Relaxed structures: SrHF

In SrHF, one F atom in 8 was replaced by O, Cl or Br. All runs used one cell of 24 atoms, in which the atoms and the lattice relaxed.

SrHF (P4/nmm), relaxed in PBEsol (GPAW):
{"group": "P4/nmm", "origin": 2, "cell": {"a": 4.08, "c": 5.756}, "sites": [["F", "2b", 0.25, 0.75, 0.5], ["H", "2a", 0.25, 0.75, 0], ["Sr", "2c", 0.25, 0.25, 0.2537]]}

SrHF (P4/nmm), relaxed in vdW-DF3-opt2 (Quantum ESPRESSO):
{"group": "P4/nmm", "origin": 2, "cell": {"a": 4.111, "c": 5.799}, "sites": [["F", "2b", 0.25, 0.75, 0.5], ["H", "2a", 0.25, 0.75, 0], ["Sr", "2c", 0.25, 0.25, 0.2534]]}

SrHF (P4/nmm), relaxed in vdW-DF2 (SIESTA):
{"group": "P4/nmm", "origin": 2, "cell": {"a": 4.18, "c": 5.898}, "sites": [["F", "2b", 0.25, 0.75, 0.5], ["H", "2a", 0.25, 0.75, 0], ["Sr", "2c", 0.25, 0.25, 0.2533]]}

O substituting for F in SrHF (P4/nmm), 1 in 8, spin-polarized, relaxed in r2SCAN (VASP):
{"group": "I-4m2", "cell": {"a": 8.262, "c": 11.77}, "sites": [["F", "2b", 0, 0, 0.5], ["F", "4f", 0, 0.5, 0.5031], ["F", "8g", 0.2423, 0.2423, 0.5], ["H", "2c", 0, 0.5, 0.25], ["H", "2d", 0, 0.5, 0.75], ["H", "4e", 0, 0, 0.2523], ["H", "8h", 0.2438, 0.2562, 0.25], ["O", "2a", 0, 0, 0], ["Sr", "8i", 0, 0.2397, 0.1116], ["Sr", "8i", 0, 0.248, 0.6214]]}

O substituting for F in SrHF (P4/nmm), 1 in 8, spin-polarized, relaxed in PBEsol (GPAW):
{"group": "I-4m2", "cell": {"a": 8.185, "c": 11.609}, "sites": [["F", "2b", 0, 0, 0.5], ["F", "4f", 0, 0.5, 0.5041], ["F", "8g", 0.2426, 0.2426, 0.5], ["H", "2c", 0, 0.5, 0.25], ["H", "2d", 0, 0.5, 0.75], ["H", "4e", 0, 0, 0.2515], ["H", "8h", 0.2474, 0.2526, 0.25], ["O", "2a", 0, 0, 0], ["Sr", "8i", 0, 0.2408, 0.1125], ["Sr", "8i", 0, 0.2487, 0.621]]}

O substituting for F in SrHF (P4/nmm), 1 in 8, spin-polarized, relaxed in HSE06 (VASP):
{"group": "I-4m2", "cell": {"a": 8.28, "c": 11.824}, "sites": [["F", "2b", 0, 0, 0.5], ["F", "4f", 0, 0.5, 0.5016], ["F", "8g", 0.2421, 0.2421, 0.5], ["H", "2c", 0, 0.5, 0.25], ["H", "2d", 0, 0.5, 0.75], ["H", "4e", 0, 0, 0.2531], ["H", "8h", 0.2378, 0.2622, 0.25], ["O", "2a", 0, 0, 0], ["Sr", "8i", 0, 0.2356, 0.1105], ["Sr", "8i", 0, 0.2468, 0.6215]]}

O substituting for F in SrHF (P4/nmm), 1 in 8, spin-polarized, relaxed in vdW-DF2 (SIESTA):
{"group": "I-4m2", "cell": {"a": 8.393, "c": 11.856}, "sites": [["F", "2a", 0, 0, 0], ["F", "4f", 0, 0.5, 0.0037], ["F", "8g", 0.2426, 0.2426, 0], ["H", "2c", 0, 0.5, 0.25], ["H", "2d", 0, 0.5, 0.75], ["H", "4e", 0, 0, 0.2485], ["H", "8h", 0.2486, 0.2514, 0.75], ["O", "2b", 0, 0, 0.5], ["Sr", "8i", 0, 0.2432, 0.6138], ["Sr", "8i", 0, 0.2486, 0.1218]]}

Cl substituting for F in SrHF (P4/nmm), 1 in 8, relaxed in r2SCAN (VASP):
{"group": "I-4m2", "cell": {"a": 8.404, "c": 11.855}, "sites": [["Cl", "2b", 0, 0, 0.5], ["F", "2a", 0, 0, 0], ["F", "4f", 0, 0.5, 0.5026], ["F", "8g", 0.2438, 0.2438, 0], ["H", "2c", 0, 0.5, 0.25], ["H", "2d", 0, 0.5, 0.75], ["H", "4e", 0, 0, 0.2439], ["H", "8h", 0.245, 0.255, 0.75], ["Sr", "8i", 0, 0.2477, 0.1211], ["Sr", "8i", 0, 0.2673, 0.6299]]}

Cl substituting for F in SrHF (P4/nmm), 1 in 8, relaxed in PBEsol (GPAW):
{"group": "I-4m2", "cell": {"a": 8.322, "c": 11.707}, "sites": [["Cl", "2b", 0, 0, 0.5], ["F", "2a", 0, 0, 0], ["F", "4f", 0, 0.5, 0.5024], ["F", "8g", 0.2441, 0.2441, 0], ["H", "2c", 0, 0.5, 0.25], ["H", "2d", 0, 0.5, 0.75], ["H", "4e", 0, 0, 0.2452], ["H", "8h", 0.2455, 0.2545, 0.75], ["Sr", "8i", 0, 0.2478, 0.1216], ["Sr", "8i", 0, 0.2672, 0.6299]]}

Cl substituting for F in SrHF (P4/nmm), 1 in 8, relaxed in HSE06 (VASP):
{"group": "I-4m2", "cell": {"a": 8.424, "c": 11.879}, "sites": [["Cl", "2b", 0, 0, 0.5], ["F", "2a", 0, 0, 0], ["F", "4f", 0, 0.5, 0.5034], ["F", "8g", 0.2433, 0.2433, 0], ["H", "2c", 0, 0.5, 0.25], ["H", "2d", 0, 0.5, 0.75], ["H", "4e", 0, 0, 0.2441], ["H", "8h", 0.2447, 0.2553, 0.75], ["Sr", "8i", 0, 0.2474, 0.1212], ["Sr", "8i", 0, 0.2671, 0.6302]]}

Cl substituting for F in SrHF (P4/nmm), 1 in 8, relaxed in vdW-DF2 (SIESTA):
{"group": "I-4m2", "cell": {"a": 8.521, "c": 11.999}, "sites": [["Cl", "2b", 0, 0, 0.5], ["F", "2a", 0, 0, 0], ["F", "4f", 0, 0.5, 0.5024], ["F", "8g", 0.2436, 0.2436, 0], ["H", "2c", 0, 0.5, 0.25], ["H", "2d", 0, 0.5, 0.75], ["H", "4e", 0, 0, 0.2427], ["H", "8h", 0.2442, 0.2558, 0.75], ["Sr", "8i", 0, 0.2475, 0.1214], ["Sr", "8i", 0, 0.268, 0.6305]]}

Br substituting for F in SrHF (P4/nmm), 1 in 8, relaxed in r2SCAN (VASP):
{"group": "I-4m2", "cell": {"a": 8.479, "c": 11.953}, "sites": [["Br", "2b", 0, 0, 0.5], ["F", "2a", 0, 0, 0], ["F", "4f", 0, 0.5, 0.5042], ["F", "8g", 0.2407, 0.2407, 0], ["H", "2c", 0, 0.5, 0.25], ["H", "2d", 0, 0.5, 0.75], ["H", "4e", 0, 0, 0.2409], ["H", "8h", 0.2427, 0.2573, 0.75], ["Sr", "8i", 0, 0.2464, 0.1201], ["Sr", "8i", 0, 0.2729, 0.6323]]}

Br substituting for F in SrHF (P4/nmm), 1 in 8, relaxed in PBEsol (GPAW):
{"group": "I-4m2", "cell": {"a": 8.395, "c": 11.801}, "sites": [["Br", "2b", 0, 0, 0.5], ["F", "2a", 0, 0, 0], ["F", "4f", 0, 0.5, 0.504], ["F", "8g", 0.241, 0.241, 0], ["H", "2c", 0, 0.5, 0.25], ["H", "2d", 0, 0.5, 0.75], ["H", "4e", 0, 0, 0.2425], ["H", "8h", 0.2433, 0.2567, 0.75], ["Sr", "8i", 0, 0.2465, 0.1206], ["Sr", "8i", 0, 0.2729, 0.6324]]}

Br substituting for F in SrHF (P4/nmm), 1 in 8, relaxed in vdW-DF3-opt2 (Quantum ESPRESSO):
{"group": "I-4m2", "cell": {"a": 8.454, "c": 11.891}, "sites": [["Br", "2b", 0, 0, 0.5], ["F", "2a", 0, 0, 0], ["F", "4f", 0, 0.5, 0.5042], ["F", "8g", 0.2408, 0.2408, 0], ["H", "2c", 0, 0.5, 0.25], ["H", "2d", 0, 0.5, 0.75], ["H", "4e", 0, 0, 0.2414], ["H", "8h", 0.243, 0.257, 0.75], ["Sr", "8i", 0, 0.2464, 0.1207], ["Sr", "8i", 0, 0.2728, 0.6326]]}

Br substituting for F in SrHF (P4/nmm), 1 in 8, relaxed in HSE06 (VASP):
{"group": "I-4m2", "cell": {"a": 8.5, "c": 11.978}, "sites": [["Br", "2b", 0, 0, 0.5], ["F", "2a", 0, 0, 0], ["F", "4f", 0, 0.5, 0.5053], ["F", "8g", 0.2401, 0.2401, 0], ["H", "2c", 0, 0.5, 0.25], ["H", "2d", 0, 0.5, 0.75], ["H", "4e", 0, 0, 0.2411], ["H", "8h", 0.2422, 0.2578, 0.75], ["Sr", "8i", 0, 0.246, 0.1201], ["Sr", "8i", 0, 0.2727, 0.6327]]}

Br substituting for F in SrHF (P4/nmm), 1 in 8, relaxed in vdW-DF2 (SIESTA):
{"group": "I-4m2", "cell": {"a": 8.595, "c": 12.101}, "sites": [["Br", "2b", 0, 0, 0.5], ["F", "2a", 0, 0, 0], ["F", "4f", 0, 0.5, 0.5039], ["F", "8g", 0.2405, 0.2405, 0], ["H", "2c", 0, 0.5, 0.25], ["H", "2d", 0, 0.5, 0.75], ["H", "4e", 0, 0, 0.239], ["H", "8h", 0.2415, 0.2585, 0.75], ["Sr", "8i", 0, 0.2462, 0.1202], ["Sr", "8i", 0, 0.2739, 0.633]]}
